Relaxed surfaces of Hf12O23 (P1)

Miller indices refer to the conventional cell with roughly a = 7.3 Å, b = 7.1 Å, c = 8.8 Å, alpha = 90.2°, beta = 88.0°, gamma = 119.2°. A slab's termination, or an adsorbate's site, needn't be the most stable one. Unless it was free, the lattice is the bulk crystal's, which may come from another functional.

A (011) slab (36 Hf and 69 O atoms), relaxed in r2SCAN with the first 50 atoms held:
105
Lattice="7.276 0 0 -3.4473 10.7018 0 0 0 30.616" pbc="T T F"
O 4.635 1.159 11.93
O -2.455 9.762 11.868
O 0.319 9.225 11.962
O 2.639 4.535 12.139
Hf 0.818 3.194 12.206
Hf 4.339 3.233 12.319
O 4.7 7.355 12.617
O 2.494 2.101 12.881
O -0.24 1.581 13.147
O 2.681 9.612 13.171
Hf 2.987 6.277 13.278
Hf -0.773 6.277 13.423
O 4.822 5.039 13.622
O 1.177 7.132 13.612
O 0.249 4.448 13.713
Hf -2.646 9.149 13.913
O -0.831 10.442 13.853
Hf 0.894 9.192 14.028
O 4.663 2.607 14.307
O -0.982 8 14.627
O 2.652 4.916 14.894
O 3.544 7.579 14.859
Hf 2.946 1.511 14.992
Hf 6.479 1.581 15.098
O 4.795 0.281 15.282
O 1.149 2.366 15.352
O -3.208 10.424 15.388
Hf 4.578 4.4 15.62
Hf 0.851 4.507 15.739
O 1.197 8.576 16.021
O -0.975 3.399 16.268
O 2.636 0.157 16.62
O 3.564 2.788 16.567
Hf -0.514 7.461 16.667
Hf 3.006 7.528 16.813
O 1.314 6.248 16.986
O -2.32 8.347 17.048
O 4.088 5.711 17.079
O 6.408 1.021 17.256
Hf 1.139 10.381 17.324
Hf -2.615 10.421 17.436
O 1.193 3.841 17.734
O 2.816 9.289 17.999
O -0.827 6.098 18.288
O 0.081 8.769 18.264
Hf -0.521 2.763 18.395
Hf 2.995 2.763 18.54
O 1.314 1.525 18.74
O 4.946 3.618 18.729
O 4.018 0.935 18.83
O 4.407 0.6 7.44
O -2.926 10.642 8.032
O 2.187 1.81 8.07
O 3.334 4.263 8.136
Hf -0.827 10.302 8.291
Hf 2.391 10.206 8.367
O -1.087 3.451 8.501
O 0.855 8.892 8.456
Hf 4.115 2.485 8.563
Hf 0.44 2.09 8.996
O 0.882 6.111 9.191
O -1.367 8.65 9.542
O 5.924 1.121 9.568
Hf -0.761 5.051 9.85
Hf 2.718 5.061 9.831
O 3.29 0.424 9.86
O 4.668 5.991 9.91
O 1.027 3.77 10.145
O 2.771 9.293 10.225
Hf 0.809 7.928 10.326
O 3.718 3.187 10.36
Hf 4.409 7.964 10.681
O 0.858 1.369 10.866
O 2.533 6.932 11.098
O -0.367 6.495 11.363
O -1.121 3.761 11.467
Hf 6.412 0.293 11.597
Hf 2.695 0.319 11.762
O 2.986 6.927 18.984
Hf 1.143 5.695 19.068
Hf 4.661 5.668 19.118
O -2.272 9.792 19.44
O 2.723 4.425 19.698
O -0.082 4.229 19.919
O 6.411 1.78 20.249
O -2.083 7.382 20.314
Hf 3.294 8.782 20.3
Hf -0.422 8.819 20.354
O 0.747 7.074 20.474
O 1.489 9.655 20.452
Hf 1.11 0.89 20.787
Hf 4.491 1.021 20.82
O 4.773 4.975 21.158
O -0.623 10.666 21.371
O 3.813 10.222 21.613
Hf -0.762 3.631 21.664
Hf 2.952 3.779 21.672
O 1.102 2.697 21.945
O 3.172 7.487 21.979
O 4.715 2.604 22.17
Hf -2.152 6.729 22.209
Hf 1.325 6.438 22.377
O -0.666 7.983 22.356
O -0.496 5.337 22.741
O 2.601 5.099 23.132

A (001) slab (24 Hf and 46 O atoms), relaxed in r2SCAN with the first 31 atoms held:
70
Lattice="7.1299 0 0 3.5506 6.3348 0 0 0 31.8552" pbc="T T F"
Hf 3.621 1.101 11.793
O 6.977 5.248 12.209
O 5.499 2.084 12.52
O 2.427 2.666 12.602
O 0.649 0.642 13.374
O 9.041 5.133 13.638
O 5.186 4.41 13.775
O 3.698 0.926 13.916
O 7.27 3.107 14.43
Hf 7.051 5.223 14.435
Hf 1.829 1.989 14.531
Hf 5.282 2.34 14.624
Hf 3.585 5.439 14.742
O 3.405 3.252 15.14
O 1.894 0.073 15.502
O 6.002 0.683 15.533
O 7.793 4.99 16.322
O 5.479 3.161 16.569
O 1.637 2.435 16.758
O 3.617 5.252 16.904
O 3.677 1.096 17.376
Hf 3.505 3.211 17.362
Hf 8.922 6.319 17.517
Hf 1.683 0.353 17.583
Hf 7.187 3.472 17.665
O 6.964 1.276 18.098
O 5.942 5.01 18.477
O 4.148 3.011 19.268
O 1.902 1.116 19.552
O 5.181 0.408 19.658
O 7.304 3.299 19.767
O 5.517 2.628 7.694
O 8.01 4.535 7.666
O 1.817 2.077 8.099
O 3.715 4.945 8.174
Hf 3.728 2.829 8.463
O 3.745 0.64 8.554
Hf 7.183 3.075 8.678
Hf 8.999 5.825 8.749
Hf 1.747 0.062 8.819
O 7.008 0.913 9.284
O 5.967 4.607 9.644
O 4.113 2.654 10.426
O 1.928 0.671 10.763
O 5.211 0.065 10.872
O 7.382 2.942 10.912
Hf 7.061 0.906 11.453
Hf 5.398 4.013 11.517
O 3.683 5.085 11.476
Hf 8.824 4.331 11.657
Hf 7.035 1.255 20.264
O 3.661 5.455 20.301
Hf 5.352 4.347 20.364
Hf 8.816 4.681 20.424
Hf 3.589 1.469 20.568
O 6.94 5.599 21.056
O 5.503 2.441 21.362
O 2.398 3.016 21.455
O 0.62 1.063 22.178
O 8.994 5.403 22.55
O 5.15 4.693 22.567
O 3.729 1.274 22.688
Hf 6.937 5.577 23.137
Hf 1.916 2.357 23.353
Hf 5.256 2.628 23.412
Hf 3.573 5.939 23.497
O 7.269 3.541 23.682
O 3.495 3.471 24.155
O 1.954 0.384 24.251
O 6.05 1.042 24.351

A (10-1) slab (36 Hf and 69 O atoms), relaxed in r2SCAN with the first 49 atoms held:
105
Lattice="7.1299 0 0 -3.5228 11.0707 0 0 0 30.3756" pbc="T T F"
Hf -1.703 10.982 11.809
O 2.454 6.035 11.868
Hf 1.738 10.707 12.063
O 5.214 4.047 12.548
O -0.11 9.739 12.488
Hf 3.613 2.654 12.783
Hf -0.051 3.03 12.798
O 3.733 10.423 12.779
O 5.473 1.463 13.097
O 0.23 7.186 13.091
O 1.939 3.719 13.207
O 4.204 7.758 13.163
Hf -1.71 6.034 13.546
O 2.451 1.07 13.564
Hf 1.73 5.784 13.766
O -0.125 4.788 14.162
O 1.693 10.107 14.22
O 3.719 5.486 14.499
Hf 0.113 8.757 14.499
Hf 3.561 9.157 14.474
O 0.147 2.212 14.735
O 4.228 2.816 14.836
O -1.595 9.819 14.913
Hf 5.407 1.08 15.21
O -1.132 7.181 15.233
Hf 1.73 0.794 15.433
O 3.46 10.902 15.848
O 1.657 5.193 15.901
O 3.718 0.485 16.162
Hf 0.07 3.798 16.157
Hf 3.521 4.17 16.172
O 3.672 8.288 16.377
O 1.948 2.625 16.501
O 5.508 4.85 16.53
O 0.719 8.91 16.519
O 6.005 2.208 16.916
Hf 1.848 7.155 16.857
Hf -1.841 6.88 17.111
O 3.441 5.912 17.536
O 1.635 0.22 17.596
O 0.154 6.596 17.828
Hf 3.641 9.898 17.832
Hf -0.023 10.274 17.846
O 3.781 3.359 18.139
O -1.629 8.707 18.145
O 0.625 3.931 18.211
O 1.967 10.963 18.255
Hf 1.841 2.207 18.594
O 2.479 8.314 18.612
O 1.791 8.202 7.229
O -1.833 7.734 7.559
O 4.017 0.395 7.881
O 1.856 5.632 7.911
Hf 3.397 7.099 7.92
O -3.435 10.951 8.035
Hf 0.143 6.946 8.107
Hf 1.759 10.036 8.365
O -0.924 5.33 8.608
O 1.784 2.658 9.025
Hf -1.956 9.788 8.96
O 0.079 8.894 9.129
O 3.319 8.595 9.262
Hf 3.564 1.655 9.425
Hf 0.186 1.382 9.522
O 5.536 2.592 9.527
O 3.725 6.025 9.625
Hf 1.881 4.765 9.915
O 0.88 6.685 9.958
O 5.506 0.011 10.083
Hf 5.398 4.572 10.259
O 3.462 3.644 10.677
O -1.843 8.938 10.846
O 0.216 4.232 11.006
Hf 3.597 7.555 11.158
Hf -0.014 7.998 11.204
O 3.613 1.114 11.399
O -1.585 6.422 11.446
O 0.67 1.666 11.493
O 1.958 8.713 11.549
Hf 5.308 1.932 18.801
O 3.46 0.981 19.226
O -1.865 6.259 19.328
Hf 3.668 4.994 19.396
O 0.132 1.635 19.627
Hf 0.042 5.384 19.694
O 0.253 9.473 19.714
O 2.022 5.963 19.932
O -2.886 10.082 19.873
O 5.383 3.815 20.057
O 2.438 3.388 20.221
Hf -1.666 8.325 20.389
Hf 1.932 8.069 20.493
O 0.05 7.168 20.816
O 5.23 1.362 21.072
Hf 0.167 10.859 21.128
O 3.758 7.646 21.16
Hf 0.003 0.319 21.25
O 2.06 1.058 21.602
O 0.243 4.31 21.622
O 2.036 9.976 21.603
O -1.114 9.56 21.888
Hf 1.87 2.997 22.041
Hf 5.635 3.142 21.958
O 0.01 1.984 22.693
O 3.762 3.408 22.691

A (1-11) slab (24 Hf and 46 O atoms), relaxed in r2SCAN with the first 30 atoms held:
70
Lattice="7.262 0 0 -3.4813 10.6818 0 0 0 25.4813" pbc="T T F"
Hf -1.147 5.035 10.769
O 2.594 0.671 10.932
O -1.022 8.54 10.857
O 4.476 6.397 11.042
O 4.364 3.87 11.115
O 0.725 5.965 11.051
O 6.155 1.009 11.232
Hf 0.834 1.951 11.353
Hf 4.233 1.897 11.57
O 1.66 8.19 11.776
O -0.264 3.548 12.014
Hf 2.767 9.849 12.263
Hf -1.164 9.796 12.447
O 2.474 2.549 12.593
O 2.606 5.394 12.637
O 4.224 0.021 12.746
O 4.387 8.62 12.845
O -1.16 5.739 12.892
Hf 0.847 6.713 13.062
Hf 4.227 6.632 13.279
O 5.095 2.283 13.48
O -0.245 8.275 13.738
Hf -1.045 3.9 13.963
Hf 2.354 3.801 14.181
O 2.489 7.319 14.294
O 2.634 10.163 14.332
O 0.584 2.631 14.493
O 4.214 4.75 14.471
O 0.731 5.153 14.508
O -1.202 10.48 14.538
O 6.318 1.521 7.645
O 2.603 1.945 7.706
Hf 4.593 3.073 8.045
Hf 0.615 2.788 8.183
O -1.91 9.354 8.325
O 3.729 4.665 8.653
Hf 2.628 0.252 8.887
O 0.911 9.647 8.939
O -0.956 3.697 9.148
Hf 6.029 0.257 9.197
O -0.888 6.656 9.212
O 0.726 1.098 9.404
O 2.581 6.995 9.354
O 4.436 1.545 9.476
Hf 4.673 7.902 9.553
Hf 0.738 7.753 9.876
O 1.586 3.469 9.961
O 3.466 9.429 10.291
Hf 2.773 5.141 10.395
Hf 4.314 0.7 14.742
Hf 0.432 0.622 15.185
O -2.111 6.992 15.167
O 3.097 2.228 15.492
Hf -0.972 8.67 15.605
Hf 2.411 8.492 15.91
O 5.847 1.319 16.03
O -1.125 4.061 16.067
O 0.749 9.822 16.116
O -2.905 9.418 16.154
O 0.547 7.389 16.318
O 2.459 4.576 16.422
Hf 4.359 5.72 16.501
Hf 0.369 5.427 16.706
O 0.905 1.449 17.088
O 3.143 7.112 17.132
Hf 2.446 2.786 17.324
Hf 6.273 2.614 17.444
O -1.334 5.942 17.661
O 0.657 3.802 18.04
O 4.333 2.78 18.065

A (001) slab (48 Hf and 92 O atoms), relaxed in r2SCAN with the first 62 atoms held:
140
Lattice="7.276 0 0 -0.2613 12.4151 0 0 0 31.8552" pbc="T T F"
Hf 2.685 2.513 11.793
Hf 6.192 8.721 11.793
O 0.876 3.759 12.209
O 4.383 9.966 12.209
O 2.617 0.395 12.52
O 6.124 6.602 12.52
O 4.635 2.783 12.602
O 0.866 8.991 12.602
O 3.747 5.326 13.374
O -0.022 11.534 13.374
O 7.036 2.019 13.638
O 3.267 8.227 13.638
O 1.027 5.731 13.775
O 4.534 11.938 13.775
O 2.494 2.532 13.916
O 6.002 8.74 13.916
Hf 0.818 3.707 14.435
O 6.144 4.557 14.43
Hf 4.325 9.915 14.435
O 2.375 10.765 14.43
Hf 4.339 3.637 14.531
Hf 0.571 9.845 14.531
Hf 2.946 0.458 14.624
Hf 6.454 6.666 14.624
Hf 6.479 0.411 14.742
Hf 2.71 6.619 14.742
O 4.663 1.644 15.14
O 0.895 7.851 15.14
O 1.149 0.646 15.533
O 2.639 4.522 15.502
O 4.657 6.853 15.533
O 6.147 10.73 15.502
O 0.249 3.175 16.322
O 3.756 9.383 16.322
O 7.071 6.09 16.569
O 3.303 12.298 16.569
O 4.822 3.585 16.758
O 1.053 9.792 16.758
O 6.301 0.475 16.904
O 2.533 6.683 16.904
Hf 4.578 1.576 17.362
O 2.652 2.467 17.376
Hf 0.81 7.784 17.362
O 6.16 8.675 17.376
Hf 0.851 1.539 17.517
Hf 4.358 7.746 17.517
Hf 2.987 4.569 17.583
Hf 6.494 10.777 17.583
Hf 6.503 4.45 17.665
Hf 2.734 10.657 17.665
O 4.7 5.724 18.098
O 0.931 11.932 18.098
O 1.177 4.778 18.477
O 4.685 10.985 18.477
O 4.088 1.115 19.268
O 0.319 7.323 19.268
O 3.544 4.003 19.552
O 7.051 10.21 19.552
O 1.314 1.496 19.658
O 4.821 7.704 19.658
O 6.294 4.433 19.767
O 2.525 10.64 19.767
O 3.402 9.534 7.636
O 6.61 6.108 7.733
O 6.283 0.428 7.87
O 1.552 3.111 7.998
O 2.808 0.487 8.059
O 2.222 6.728 8.136
O 0.712 9.704 8.107
O 4.354 3.384 8.163
Hf 0.33 7.656 8.5
Hf 4.544 1.371 8.606
O 5.747 8.753 8.55
Hf 0.742 1.433 8.656
Hf 3.831 7.953 8.747
Hf 2.537 4.685 8.78
Hf 6.236 10.744 8.78
Hf 2.404 10.769 8.776
Hf 5.984 4.603 8.879
O 4.368 5.819 9.249
O 0.586 11.905 9.337
O 6.404 2.517 9.455
O 4.394 11.473 9.522
O 0.733 5.012 9.68
O 0.006 7.515 10.443
O 3.896 1.403 10.491
O 1.125 1.577 10.749
O 3.085 4.17 10.692
O 6.615 10.384 10.747
O 4.506 7.815 10.864
O 2.254 10.8 10.936
O 5.896 4.575 10.984
O 6.177 0.499 11.484
Hf 4.274 5.829 11.49
O 2.336 6.704 11.454
Hf 0.572 11.995 11.503
Hf 0.553 5.754 11.594
Hf 2.683 8.81 11.643
Hf 4.096 11.967 11.588
Hf 6.437 2.573 11.651
O 6.457 0.332 20.285
Hf 4.65 5.673 20.271
O 2.688 6.54 20.286
Hf 0.881 11.88 20.272
Hf 6.753 2.432 20.394
Hf 0.889 5.617 20.368
Hf 2.985 8.64 20.396
Hf 4.396 11.825 20.368
Hf 3.021 2.363 20.577
Hf 6.528 8.57 20.577
O 1.209 3.621 21.051
O 4.716 9.829 21.052
O 2.923 0.22 21.365
O 6.431 6.428 21.365
O 4.949 2.644 21.454
O 1.181 8.852 21.455
O 4.126 5.154 22.18
O 0.357 11.362 22.181
O 0.014 1.93 22.543
O 3.521 8.137 22.544
O 1.289 5.626 22.564
O 4.796 11.834 22.564
O 2.781 2.334 22.694
O 6.288 8.542 22.694
Hf 1.177 3.633 23.131
Hf 4.685 9.841 23.131
Hf 4.618 3.382 23.348
Hf 0.848 9.589 23.348
Hf 3.207 0.34 23.415
Hf 6.714 6.548 23.415
Hf 6.913 0.185 23.499
Hf 3.145 6.392 23.498
O 6.52 4.348 23.683
O 2.751 10.556 23.683
O 4.815 1.456 24.153
O 2.877 4.322 24.245
O 1.045 7.665 24.154
O 6.384 10.53 24.246
O 1.433 0.434 24.352
O 4.941 6.641 24.352
